Relaxed surfaces of Nb3O6In4 (P21/m)

Miller indices refer to the conventional cell with roughly a = 5.2 Å, b = 3.0 Å, c = 24.0 Å, beta = 90.1°. A slab's termination, or an adsorbate's site, needn't be the most stable one. Unless it was free, the lattice is the bulk crystal's, which may come from another functional.

A (001) slab (8 In, 6 Nb and 12 O atoms), relaxed in r2SCAN+rVV10:
26
Lattice="2.9888 0 0 0 5.2924 0 0 0 36.3385" pbc="T T F"
In 2.242 1.174 7.372
In 0.747 3.824 7.756
O 2.242 1.126 9.639
O 0.747 3.87 9.999
Nb 0.747 0.522 11.033
Nb 2.242 2.784 11.062
O 2.242 4.734 12.082
O 0.747 2.182 12.429
In 2.242 4.784 14.479
In 0.747 2.147 14.717
O 2.242 4.749 16.819
O 0.747 2.21 17.143
Nb 2.242 1.145 18.173
Nb 0.747 4.148 18.166
O 2.242 3.082 19.196
O 0.747 0.543 19.519
In 2.242 3.146 21.622
In 0.747 0.509 21.859
O 2.242 3.11 23.91
O 0.747 0.559 24.257
Nb 0.747 2.508 25.277
Nb 2.242 4.771 25.306
O 2.242 1.422 26.339
O 0.747 4.166 26.699
In 2.242 1.468 28.583
In 0.747 4.119 28.967

A (11-2) slab (40 In, 30 Nb and 60 O atoms), relaxed in r2SCAN+rVV10 with the first 40 atoms held:
130
Lattice="6.078 0 0 -2.6577 24.9733 0 0 0 26.6268" pbc="T T F"
In 4.808 11.386 11.142
O -1.131 19.713 11.148
O 1.817 19.366 11.172
O 1.582 1.743 11.397
O 4.716 2.073 11.38
O 4.76 9.124 11.612
O 1.808 9.455 11.589
O 3.281 17.195 12.496
O 0.329 17.527 12.473
O 0.373 24.577 12.705
O -2.57 24.907 12.688
O 0.142 6.937 12.937
O 3.272 7.285 12.913
In 0.281 15.264 12.943
In 3.318 14.986 13.003
Nb -1.343 18.725 13
Nb 4.503 1.101 13.228
Nb 2.018 18.748 13.182
In 0.4 22.296 13.223
In 3.448 22.52 13.179
Nb 1.774 1.135 13.399
In 0.171 4.689 13.448
In 3.219 4.913 13.404
Nb 1.601 8.461 13.445
Nb 4.962 8.484 13.627
In 0.301 12.223 13.624
In 3.338 11.945 13.683
O 0.348 19.925 13.714
O 3.478 20.272 13.69
O 0.112 2.302 13.939
O 3.247 2.632 13.921
O 0.339 10.014 14.131
O 3.29 9.683 14.153
O 1.811 17.754 15.037
O -1.14 18.086 15.015
O 1.561 0.163 15.247
O 4.696 0.493 15.23
O 4.75 7.496 15.478
O 1.802 7.844 15.455
In -1.188 15.823 15.485
In 0.258 14.19 7.29
O 0.296 16.641 7.298
O -2.58 24.308 7.278
In 3.298 14.259 7.449
O 3.251 6.734 7.5
O 3.28 16.467 7.631
In 0.312 21.402 7.635
In 3.35 21.204 7.829
O 0.389 23.912 7.762
In 0.109 3.793 7.909
In 3.138 3.624 8.05
O 0.132 6.297 8.012
In 0.23 11.038 8.32
In 3.291 11.111 8.312
Nb -1.179 17.595 8.266
Nb 1.699 17.612 8.288
Nb 4.714 0.03 8.443
O 0.258 19.094 8.378
Nb -1.123 24.92 8.356
O 3.304 18.908 8.542
Nb 4.704 7.333 8.595
Nb 1.797 7.397 8.664
O 3.094 1.298 8.763
O 0.185 1.487 8.791
O 0.182 8.686 8.971
O 3.33 8.892 9
O -1.322 16.62 10.039
O 1.847 16.789 10.075
O 1.823 24.002 10.194
O -1.044 24.356 10.184
In -1.25 14.369 10.283
In 1.783 14.488 10.288
O 1.61 6.384 10.412
O 4.787 6.739 10.412
Nb 0.207 18.167 10.409
In -1.177 21.827 10.538
In 1.827 21.717 10.561
Nb 5.957 0.551 10.696
Nb 3.5 18.207 10.725
In 1.614 4.096 10.794
In 4.685 4.226 10.775
Nb 3.271 0.609 10.913
Nb 3.047 7.93 10.926
In 1.77 11.603 11.003
Nb 0.38 7.957 11.133
Nb 3.24 19.252 15.493
In 1.849 15.606 15.624
Nb 3.006 1.627 15.714
Nb 0.573 19.28 15.701
In 2.005 23.113 15.833
Nb 0.321 1.685 15.93
Nb 0.12 9.002 15.902
In -1.066 22.983 15.852
In 4.797 5.382 16.089
In 1.792 5.493 16.066
Nb 3.412 9.042 16.218
O -1.167 20.47 16.215
O 2.009 20.825 16.215
In 1.837 12.721 16.339
In -1.209 12.84 16.344
O 4.663 2.853 16.443
O 1.796 3.207 16.433
O 1.772 10.421 16.552
O 4.942 10.59 16.588
O 0.289 18.317 17.627
O 3.438 18.523 17.656
O 0.014 0.748 17.836
O 3.183 0.938 17.864
Nb 1.822 19.812 17.962
Nb -1.085 19.876 18.032
O 0.316 8.301 18.085
Nb 1.563 2.206 18.184
O 3.362 8.115 18.249
Nb 4.742 2.289 18.271
Nb 1.921 9.597 18.338
In 0.329 16.098 18.315
In 3.39 16.171 18.307
Nb 4.798 9.615 18.361
O 3.488 20.913 18.614
In 0.481 23.586 18.577
In 3.511 23.416 18.718
In 0.269 6.005 18.798
O 3.23 3.297 18.864
In 3.308 5.807 18.992
O 0.339 10.742 18.996
O 0.369 20.475 19.127
In 0.322 12.95 19.178
O 0.121 2.901 19.349
O 3.323 10.569 19.329
In 3.361 13.019 19.337

A (11-1) slab (32 In, 24 Nb and 48 O atoms), relaxed in r2SCAN+rVV10:
104
Lattice="6.078 0 0 -1.188 24.5462 0 0 0 26.0066" pbc="T T F"
In 1.752 14.131 6.51
In 4.778 14.093 6.738
O 1.778 16.473 6.881
O 4.768 16.25 7.195
Nb 0.302 17.29 7.984
Nb 3.181 17.286 8.013
In 4.825 20.943 8.117
In 1.798 21.15 8.064
O -1.079 24.132 8.113
O 1.742 18.75 8.306
O 4.784 18.536 8.446
O 1.886 23.721 8.493
Nb 1.583 0.077 9.223
Nb 4.742 0.172 9.339
In 3.167 3.832 9.515
In 0.146 3.988 9.511
O 3.272 6.883 9.512
In 0.233 13.775 9.496
In 3.26 13.828 9.518
O 0.167 16.046 9.581
O 3.313 16.193 9.657
O 3.12 1.383 9.801
O 0.217 1.548 9.874
O 0.145 6.429 9.946
Nb 1.698 17.521 10.167
Nb 4.937 17.496 10.496
Nb 4.724 7.376 10.666
Nb 1.819 7.453 10.733
In 0.236 11.071 10.935
In 3.29 11.126 10.92
In 0.307 21.135 10.925
In 3.329 21.113 10.931
O 3.301 23.47 10.912
O 0.425 23.826 10.945
O 3.305 18.635 11.097
O 0.312 18.922 11.096
O 0.197 8.678 11.184
O 3.354 8.891 11.204
Nb 5.963 0.375 11.636
Nb 3.276 0.399 11.849
O 4.758 16.21 12.149
O 1.791 16.557 12.14
In 4.8 14.012 12.335
In 1.769 14.286 12.285
In 1.646 3.916 12.362
In 4.7 4.02 12.363
O 1.593 6.271 12.357
O 4.791 6.594 12.406
O 1.596 1.463 12.511
O 4.736 1.801 12.561
Nb 0.115 17.679 12.729
Nb 3.056 7.744 13.026
Nb 3.503 17.681 12.98
Nb 0.366 7.746 13.278
O 1.823 23.624 13.446
O -1.115 23.962 13.496
O 1.768 18.831 13.601
In 1.859 21.405 13.644
In 4.913 21.508 13.645
In 4.79 11.139 13.721
In 1.759 11.413 13.672
O 4.966 19.153 13.65
O 4.768 8.867 13.866
O 1.8 9.215 13.858
Nb 4.471 0.48 14.157
Nb 1.784 0.503 14.37
O 3.204 16.533 14.802
O 0.284 16.746 14.823
O 0.169 6.503 14.911
O 3.254 6.789 14.909
O 0.056 1.598 15.062
O 3.258 1.954 15.095
In 0.174 4.29 15.082
In 3.229 4.312 15.075
In 3.269 14.299 15.087
In 0.245 14.354 15.071
Nb 1.835 18.048 15.341
Nb 4.74 17.972 15.273
Nb 1.622 7.928 15.511
Nb 4.86 7.904 15.84
O 0.336 18.996 16.06
O 0.264 23.876 16.132
O 3.439 24.042 16.205
O 3.246 9.232 16.349
O 0.314 9.379 16.425
In 0.248 11.649 16.51
In 3.299 11.597 16.488
O 3.287 18.542 16.495
In 0.335 21.436 16.496
In 3.392 21.592 16.492
Nb 3.005 0.706 16.668
Nb 0.086 0.802 16.784
O 4.673 1.704 17.514
O 1.775 6.889 17.56
O 4.817 6.674 17.7
O 1.56 1.292 17.894
In 4.761 4.275 17.943
In 1.734 4.481 17.89
Nb 0.179 8.135 18.023
Nb 3.378 8.139 17.994
O 1.79 9.175 18.812
O 4.781 8.952 19.126
In 1.781 11.332 19.269
In 4.806 11.293 19.497

A (11-3) slab (40 In, 30 Nb and 60 O atoms), relaxed in r2SCAN+rVV10 with the first 44 atoms held:
130
Lattice="6.078 0 0 1.9506 25.6585 0 0 0 26.6942" pbc="T T F"
In 5.009 23.489 11.159
O 3.247 3.183 11.328
Nb 3.266 19.914 11.291
O 6.19 2.856 11.378
Nb 6.627 19.954 11.469
In 4.89 16.464 11.578
In 1.849 16.193 11.665
O 2.008 21.521 11.825
O 4.956 21.178 11.883
O 1.802 8.521 12.338
O 4.75 8.177 12.396
In 1.868 13.235 12.643
In 4.909 13.505 12.556
O 4.696 1.184 12.842
Nb 6.209 9.744 12.751
O 1.561 0.857 12.892
Nb 3.492 9.785 12.929
In 4.78 5.991 13.127
In 1.749 6.209 13.061
Nb 3.033 2.399 13.263
O 1.821 11.03 13.335
O 4.947 11.357 13.279
Nb 0.304 2.45 13.431
O 6.419 19.149 13.415
O 3.468 19.477 13.36
In 3.539 24.297 13.633
In 6.587 24.516 13.567
O 1.777 3.991 13.802
Nb 1.796 20.722 13.765
O 4.72 3.664 13.852
Nb 5.157 20.762 13.943
In 6.457 17.001 14.139
In 3.42 17.272 14.051
O 6.616 22.329 14.299
O 3.486 21.986 14.357
O 6.41 9.329 14.812
O 3.28 8.985 14.87
In 3.44 14.313 15.029
In 6.477 14.043 15.117
Nb 4.74 10.552 15.225
O 3.226 1.992 15.316
O 6.169 1.665 15.366
Nb 2.023 10.593 15.403
In 6.358 7.017 15.535
O 1.788 7.533 7.021
In 1.827 12.02 7.404
In 4.848 11.958 7.41
O 4.682 0.087 7.504
O 4.744 7.148 7.558
In 4.716 4.598 7.722
In 1.666 4.424 7.859
Nb 3.249 8.235 8.044
O 3.521 25.389 8.032
Nb 6.412 8.312 8.107
In 3.43 22.903 8.196
O 4.795 9.615 8.294
O 1.869 9.836 8.3
O 3.414 18.103 8.286
In 6.458 22.724 8.414
Nb 6.136 0.798 8.523
Nb 3.239 0.878 8.604
O 6.364 17.972 8.615
In 3.348 15.604 8.651
O 1.623 2.176 8.802
O 4.784 2.371 8.812
In 6.389 15.74 8.905
Nb 1.926 19.133 9.146
Nb 4.803 19.179 9.154
O 3.365 20.65 9.16
O 6.412 20.495 9.283
O 6.23 7.447 9.929
O 3.314 7.803 9.901
In 6.395 12.757 10.042
In 3.353 12.463 10.142
Nb 1.577 9.046 10.301
O 3.012 0.044 10.442
O 0.143 0.395 10.394
In 6.23 5.186 10.541
In 3.22 5.284 10.521
Nb 4.994 9.08 10.509
Nb 4.488 1.608 10.796
O 6.426 10.647 10.849
O 3.301 10.303 10.89
Nb 1.799 1.686 11.007
O 1.791 18.31 10.996
O 4.97 18.585 11.022
In 1.999 23.575 11.009
Nb 1.539 3.162 15.687
In 3.29 6.931 15.685
O 6.397 11.922 15.672
O 3.498 12.197 15.698
O 4.94 19.86 15.845
O 1.987 20.204 15.804
Nb 4.928 3.24 15.898
Nb 6.372 21.427 16.185
In 2.069 25.223 16.173
In 5.136 25.321 16.153
O 3.195 4.453 16.3
O 6.404 4.804 16.252
Nb 3.711 21.461 16.393
In 1.936 18.044 16.552
In 4.971 17.75 16.652
O 1.975 22.704 16.794
O 5.137 23.059 16.765
O 4.954 10.012 17.411
O 1.923 9.857 17.534
Nb 6.563 11.328 17.54
Nb 3.362 11.374 17.548
In 4.977 14.767 17.789
O 4.632 2.477 17.883
O 1.715 2.672 17.892
In 1.94 14.903 18.043
Nb 6.176 3.97 18.09
O 5.002 12.534 18.08
Nb 3.28 4.05 18.171
In 4.908 7.782 18.281
O 1.874 12.403 18.409
O 3.419 20.671 18.395
O 6.572 20.892 18.4
In 1.858 7.603 18.499
Nb 4.954 22.195 18.588
O 1.768 5.118 18.663
Nb 2.039 22.271 18.65
In 1.672 0.424 18.836
In 4.7 0.25 18.972
O 6.623 23.359 19.136
O 4.734 4.761 19.19
In 3.462 18.486 19.29
In 6.519 18.549 19.285
O 3.5 22.973 19.673

A (102) slab (24 In, 18 Nb and 36 O atoms), relaxed in r2SCAN+rVV10 with the first 38 atoms held:
78
Lattice="2.9888 0 0 0 26.461 0 0 0 30.7786" pbc="T T F"
O 0.747 26.208 12.152
In 2.242 10.381 12.268
In 0.747 21.21 12.415
O 2.242 5.408 12.49
O 0.747 16.133 12.793
Nb 2.242 17.63 12.821
Nb 0.747 6.778 13.08
O 2.242 8.275 13.107
O 0.747 19.001 13.41
In 2.242 3.199 13.485
In 0.747 14.027 13.632
O 2.242 24.662 13.749
Nb 0.747 26.019 14.333
O 2.242 1.031 14.363
In 0.747 11.146 14.82
In 2.242 22.442 14.756
O 2.242 17.423 15.012
O 0.747 6.157 15.159
Nb 2.242 7.646 15.184
Nb 0.747 18.815 15.594
O 2.242 20.304 15.619
O 0.747 9.038 15.766
In 0.747 4.019 16.022
In 2.242 15.315 15.959
Nb 2.242 0.442 16.446
O 0.747 25.43 16.415
O 0.747 1.799 17.03
In 2.242 12.434 17.146
In 0.747 23.262 17.293
O 2.242 7.46 17.369
O 0.747 18.186 17.671
Nb 2.242 19.683 17.699
Nb 0.747 8.831 17.958
O 2.242 10.328 17.986
O 0.747 21.053 18.288
In 2.242 5.251 18.364
In 0.747 16.08 18.51
O 2.242 0.253 18.627
In 2.242 8.077 7.153
O 2.242 3.317 7.858
O 2.242 6.03 8.081
In 2.242 1.019 8.343
Nb 0.747 4.579 8.376
O 2.242 22.605 9.031
O 2.242 25.285 9.396
Nb 0.747 23.844 9.594
In 2.242 20.327 9.665
In 0.747 9.086 9.869
O 2.242 15.384 10.248
O 0.747 4.11 10.384
Nb 2.242 5.634 10.353
O 2.242 18.104 10.604
In 2.242 13.19 10.751
Nb 0.747 16.667 10.801
O 0.747 7.035 10.91
In 0.747 1.893 11.073
O 0.747 23.357 11.608
Nb 2.242 24.862 11.596
Nb 0.747 1.599 19.182
O 2.242 3.104 19.17
In 2.242 24.568 19.706
O 2.242 19.426 19.868
Nb 2.242 9.794 19.977
In 0.747 13.271 20.028
O 0.747 8.357 20.174
Nb 0.747 20.827 20.425
O 2.242 22.351 20.395
O 0.747 11.077 20.53
In 2.242 17.375 20.91
In 0.747 6.134 21.114
Nb 2.242 2.617 21.184
O 0.747 1.176 21.382
O 0.747 3.856 21.748
Nb 2.242 21.882 22.402
In 0.747 25.442 22.436
O 0.747 20.431 22.698
O 0.747 23.144 22.921
In 0.747 18.384 23.626

A (104) slab (24 In, 18 Nb and 36 O atoms), relaxed in r2SCAN+rVV10 with the first 30 atoms held:
78
Lattice="2.9888 0 0 0 32.085 0 0 0 27.0401" pbc="T T F"
O 0.747 2.357 11.429
In 2.242 8.941 11.413
In 0.747 12.829 11.604
O 2.242 19.412 11.588
O 2.242 16.483 11.886
Nb 0.747 17.987 12.017
O 2.242 29.317 12.229
In 0.747 22.74 12.283
O 2.242 26.433 12.504
Nb 0.747 27.904 12.648
In 0.747 0.582 12.901
O 2.242 7.19 12.853
O 2.242 4.27 13.137
Nb 0.747 5.755 13.282
In 2.242 14.763 13.429
In 0.747 10.445 13.611
Nb 2.242 19.453 13.758
O 0.747 20.938 13.903
In 2.242 24.626 14.139
O 0.747 18.018 14.187
Nb 2.242 29.389 14.392
O 0.747 30.86 14.536
In 2.242 2.468 14.757
O 0.747 27.976 14.811
Nb 2.242 7.221 15.023
O 0.747 8.724 15.154
In 2.242 12.379 15.436
O 0.747 5.796 15.452
In 0.747 16.267 15.627
O 2.242 22.851 15.611
In 2.242 5.251 7.204
O 2.242 15.827 7.572
O 2.242 13.143 7.979
Nb 0.747 14.536 8.137
In 0.747 18.96 8.066
O 2.242 25.707 8.221
O 2.242 23.045 8.646
O 2.242 3.562 8.69
In 0.747 28.9 8.704
Nb 0.747 24.418 8.793
In 2.242 11.193 9.094
O 2.242 0.883 9.297
Nb 0.747 2.262 9.396
In 0.747 6.984 9.523
Nb 2.242 16.055 9.771
O 0.747 17.555 9.876
In 2.242 21.133 10
O 0.747 14.613 10.227
Nb 2.242 25.987 10.401
O 0.747 27.481 10.503
In 2.242 31.071 10.632
O 0.747 24.56 10.863
Nb 2.242 3.838 10.997
O 0.747 5.341 11.133
O 2.242 19.867 15.907
Nb 0.747 21.37 16.043
O 2.242 0.648 16.177
In 0.747 26.222 16.409
O 2.242 29.812 16.537
Nb 0.747 31.306 16.639
O 2.242 10.595 16.813
In 0.747 4.075 17.04
O 2.242 7.653 17.165
Nb 0.747 9.153 17.269
In 2.242 18.224 17.517
Nb 2.242 22.946 17.644
O 0.747 24.325 17.743
In 0.747 14.015 17.947
Nb 2.242 0.79 18.247
O 0.747 21.646 18.35
In 2.242 28.393 18.336
O 0.747 2.163 18.395
O 0.747 31.586 18.819
Nb 2.242 10.672 18.903
In 2.242 6.248 18.974
O 0.747 12.065 19.061
O 0.747 9.381 19.468
In 0.747 19.957 19.836

A (101) slab (16 In, 12 Nb and 24 O atoms), relaxed in r2SCAN+rVV10 with the first 26 atoms held:
52
Lattice="2.9888 0 0 0 24.8914 0 0 0 24.2479" pbc="T T F"
O 0.747 15.273 10.147
O 0.747 22.623 10.335
O 0.747 5.026 10.512
Nb 2.242 16.735 10.467
In 0.747 13.043 10.557
Nb 2.242 24.062 10.654
Nb 2.242 6.481 10.829
In 0.747 20.325 10.771
In 0.747 2.76 10.939
In 0.747 9.985 11.157
O 0.747 17.964 11.314
O 0.747 0.386 11.493
O 0.747 7.732 11.672
O 2.242 16.103 12.576
O 2.242 23.448 12.755
O 2.242 5.871 12.934
In 2.242 13.85 13.091
In 2.242 21.075 13.309
Nb 0.747 17.354 13.419
In 2.242 3.51 13.477
Nb 0.747 24.665 13.594
In 2.242 10.792 13.691
O 2.242 18.809 13.736
Nb 0.747 7.1 13.781
O 2.242 1.212 13.913
O 2.242 8.562 14.101
O 2.242 15.066 7.5
In 2.242 12.841 7.64
O 2.242 22.406 7.662
O 2.242 4.806 7.869
In 2.242 20.026 7.899
In 2.242 2.438 8.087
Nb 0.747 16.214 8.299
In 2.242 9.624 8.37
O 2.242 17.655 8.395
Nb 0.747 23.496 8.469
O 2.242 0.047 8.595
Nb 0.747 5.916 8.658
O 2.242 7.392 8.742
O 0.747 16.443 15.506
Nb 2.242 17.919 15.59
O 0.747 23.788 15.653
Nb 2.242 0.339 15.778
O 0.747 6.18 15.853
Nb 2.242 7.621 15.949
In 0.747 14.211 15.878
In 0.747 21.397 16.161
In 0.747 3.809 16.349
O 0.747 19.029 16.378
O 0.747 1.429 16.586
In 0.747 10.994 16.608
O 0.747 8.769 16.748

A (203) slab (40 In, 30 Nb and 60 O atoms), relaxed in r2SCAN+rVV10 with the first 62 atoms held:
130
Lattice="2.9888 0 0 0 51.103 0 0 0 29.6226" pbc="T T F"
In 2.242 15.19 11.788
Nb 0.747 18.71 11.759
O 2.242 20.189 11.926
In 0.747 40.471 11.875
O 0.747 45.443 12.129
O 2.242 7.237 12.442
O 0.747 32.491 12.644
In 2.242 12.209 12.695
Nb 2.242 33.971 12.811
In 0.747 37.49 12.782
O 2.242 51.046 13.006
In 2.242 4.943 13.221
Nb 0.747 8.545 13.159
O 0.747 25.216 13.208
O 2.242 10.033 13.33
In 0.747 30.28 13.299
Nb 2.242 26.68 13.379
O 0.747 35.301 13.523
O 2.242 43.72 13.573
Nb 0.747 1.238 13.718
O 0.747 17.885 13.767
In 2.242 48.74 13.798
O 2.242 2.702 13.888
Nb 2.242 19.372 13.937
In 0.747 22.974 13.875
O 0.747 27.975 14.09
In 2.242 41.531 14.314
Nb 0.747 45.05 14.285
In 0.747 15.708 14.401
O 2.242 46.529 14.452
O 0.747 20.68 14.655
O 2.242 33.577 14.968
O 0.747 7.728 15.17
In 2.242 38.549 15.221
Nb 2.242 9.208 15.337
In 0.747 12.727 15.308
O 2.242 26.283 15.532
O 0.747 0.453 15.734
In 2.242 31.283 15.747
Nb 0.747 34.885 15.685
In 0.747 5.517 15.825
Nb 2.242 1.917 15.905
O 2.242 36.373 15.856
O 0.747 10.538 16.049
O 2.242 18.957 16.099
Nb 0.747 27.578 16.244
In 2.242 23.978 16.324
O 0.747 44.225 16.293
O 2.242 29.042 16.414
In 0.747 49.314 16.401
Nb 2.242 45.712 16.463
O 0.747 3.212 16.616
In 2.242 16.768 16.84
Nb 0.747 20.287 16.811
In 0.747 42.048 16.927
O 2.242 21.767 16.978
O 0.747 47.021 17.181
O 2.242 8.814 17.494
In 2.242 13.786 17.747
O 0.747 34.068 17.696
In 0.747 39.067 17.834
Nb 2.242 35.548 17.863
In 2.242 10.401 7.389
O 2.242 5.595 7.626
In 2.242 3.257 7.906
O 2.242 8.267 8.104
O 2.242 49.446 8.14
Nb 0.747 6.8 8.264
In 2.242 47.089 8.454
O 2.242 0.977 8.738
O 2.242 42.134 8.69
Nb 0.747 50.628 8.813
In 2.242 39.926 8.973
O 2.242 44.812 9.269
Nb 0.747 43.363 9.358
O 2.242 32.011 10.031
In 2.242 36.853 10.031
O 0.747 6.151 10.22
In 0.747 11.13 10.18
Nb 2.242 7.664 10.335
In 2.242 29.678 10.489
O 2.242 24.745 10.562
In 0.747 3.875 10.701
Nb 0.747 33.192 10.708
O 2.242 34.669 10.655
O 0.747 49.962 10.768
Nb 2.242 0.364 10.9
O 0.747 8.998 11.028
O 2.242 17.514 11.083
In 2.242 22.432 11.051
Nb 0.747 25.909 11.264
O 2.242 27.357 11.251
O 0.747 42.628 11.303
In 0.747 47.676 11.265
Nb 2.242 44.147 11.446
O 0.747 1.676 11.592
O 2.242 1.479 18.03
Nb 0.747 10.111 18.176
O 2.242 11.63 18.32
In 2.242 6.581 18.357
O 0.747 26.901 18.371
Nb 2.242 28.349 18.358
O 0.747 36.744 18.54
In 0.747 31.825 18.571
O 2.242 45.26 18.594
Nb 0.747 2.79 18.722
O 2.242 4.296 18.855
Nb 2.242 21.066 18.915
In 2.242 50.383 18.921
O 0.747 19.588 18.968
In 0.747 24.58 19.133
O 0.747 29.513 19.06
Nb 0.747 46.594 19.288
In 2.242 43.128 19.442
O 2.242 48.107 19.402
In 0.747 17.405 19.592
O 0.747 22.246 19.591
Nb 2.242 10.894 20.265
O 0.747 9.446 20.354
In 0.747 14.331 20.649
Nb 2.242 3.63 20.81
O 0.747 2.178 20.885
O 0.747 12.124 20.933
In 0.747 7.168 21.169
Nb 2.242 47.458 21.359
O 0.747 4.812 21.483
O 0.747 45.99 21.519
In 0.747 51 21.717
O 0.747 48.663 21.996
In 0.747 43.856 22.233

A (103) slab (24 In, 18 Nb and 36 O atoms), relaxed in r2SCAN+rVV10:
78
Lattice="2.9888 0 0 0 28.9276 0 0 0 28.059" pbc="T T F"
In 0.747 7.579 7.143
In 2.242 16.216 7.222
O 0.747 20.103 8.23
O 2.242 28.226 8.22
O 2.242 1.98 8.264
O 2.242 14.281 8.399
O 2.242 11.535 8.517
O 0.747 22.636 8.545
Nb 0.747 0.615 8.618
Nb 2.242 21.285 8.757
Nb 0.747 12.88 8.866
In 0.747 5.069 9.041
In 2.242 25.998 8.979
In 2.242 9.42 9.279
In 0.747 17.518 9.727
Nb 2.242 1.927 10.447
O 0.747 0.452 10.69
O 0.747 3.385 10.73
Nb 2.242 14.14 10.71
O 2.242 21.159 10.667
O 2.242 24.29 10.678
Nb 0.747 22.795 10.813
O 0.747 12.615 10.92
O 0.747 15.597 11.07
In 2.242 6.83 11.28
In 0.747 27.213 11.649
In 0.747 10.584 11.922
In 2.242 19.064 11.953
O 2.242 2.094 12.596
O 2.242 5.019 12.641
Nb 2.242 23.879 12.761
Nb 0.747 3.551 12.886
O 2.242 14.19 12.866
O 2.242 17.104 13.034
O 0.747 22.424 12.96
O 0.747 25.317 13.129
Nb 0.747 15.644 13.252
In 2.242 28.844 13.838
In 0.747 8.13 13.869
In 2.242 12.261 14.19
In 0.747 20.475 14.221
Nb 2.242 4.747 14.807
O 2.242 24.001 14.93
O 0.747 3.287 15.025
O 2.242 26.894 15.099
O 0.747 6.201 15.193
Nb 2.242 16.84 15.173
Nb 0.747 25.439 15.298
O 0.747 15.372 15.418
O 0.747 18.297 15.463
In 0.747 1.327 16.106
In 2.242 9.807 16.137
In 2.242 22.105 16.41
In 0.747 13.561 16.779
O 2.242 4.794 16.989
O 2.242 7.775 17.139
Nb 2.242 26.523 17.246
Nb 0.747 6.251 17.349
O 2.242 17.006 17.329
O 2.242 19.939 17.369
O 0.747 25.028 17.381
O 0.747 28.159 17.392
Nb 0.747 18.464 17.612
In 2.242 2.873 18.332
In 0.747 10.971 18.78
In 2.242 15.322 19.018
In 0.747 23.321 19.08
Nb 2.242 7.511 19.193
Nb 0.747 28.034 19.302
Nb 2.242 19.776 19.441
O 0.747 8.855 19.542
O 2.242 26.682 19.514
O 0.747 6.11 19.66
O 2.242 0.288 19.829
O 0.747 18.411 19.795
O 0.747 21.092 19.839
In 0.747 4.175 20.837
In 2.242 12.812 20.916

A (104) slab (24 In, 18 Nb and 36 O atoms), relaxed in r2SCAN+rVV10:
78
Lattice="2.9888 0 0 0 32.085 0 0 0 26.6903" pbc="T T F"
In 0.747 5.789 7.074
O 2.242 12.613 7.511
O 2.242 9.912 7.765
Nb 0.747 11.286 8.005
In 0.747 15.554 7.953
O 2.242 22.238 8.086
O 2.242 19.58 8.518
In 0.747 25.371 8.487
O 2.242 0.016 8.604
Nb 0.747 20.953 8.666
In 2.242 7.952 8.862
In 0.747 3.236 8.957
O 2.242 29.442 9.034
Nb 0.747 30.821 9.182
Nb 2.242 12.725 9.706
O 0.747 14.22 9.831
In 2.242 17.703 9.893
O 0.747 11.262 10.101
Nb 2.242 22.528 10.265
O 0.747 24.022 10.346
In 2.242 27.564 10.383
O 0.747 21.108 10.737
Nb 2.242 0.316 10.779
O 0.747 1.798 10.863
In 2.242 5.332 10.941
O 0.747 30.977 11.252
In 0.747 9.385 11.378
O 2.242 16.029 11.548
O 2.242 13.128 11.831
Nb 0.747 14.622 11.975
O 2.242 25.882 12.04
In 0.747 19.277 12.176
O 2.242 23.001 12.362
O 2.242 3.679 12.538
Nb 0.747 24.483 12.486
In 0.747 29.141 12.672
O 2.242 0.778 12.884
Nb 0.747 2.268 12.981
In 0.747 6.952 13.308
In 2.242 11.379 13.382
Nb 2.242 16.063 13.709
O 0.747 17.553 13.806
In 2.242 21.275 14.018
O 0.747 14.652 14.152
Nb 2.242 25.933 14.204
O 0.747 27.415 14.328
In 2.242 31.139 14.514
Nb 2.242 3.709 14.716
O 0.747 24.534 14.65
O 0.747 5.203 14.86
O 0.747 2.302 15.143
In 2.242 8.946 15.313
O 2.242 19.438 15.439
In 0.747 12.999 15.749
O 2.242 16.533 15.827
Nb 0.747 18.014 15.912
O 2.242 29.308 15.953
In 0.747 22.852 16.307
O 2.242 26.394 16.345
Nb 0.747 27.888 16.425
O 2.242 7.069 16.589
In 0.747 0.627 16.798
O 2.242 4.111 16.859
Nb 0.747 5.606 16.984
Nb 2.242 19.595 17.508
In 2.242 15.095 17.733
O 0.747 20.974 17.656
In 0.747 10.379 17.828
Nb 2.242 29.463 18.024
O 0.747 18.315 18.086
In 2.242 25.045 18.203
O 0.747 30.836 18.173
O 0.747 28.178 18.604
In 2.242 2.777 18.737
Nb 2.242 7.045 18.686
O 0.747 8.418 18.926
O 0.747 5.718 19.179
In 2.242 12.542 19.616
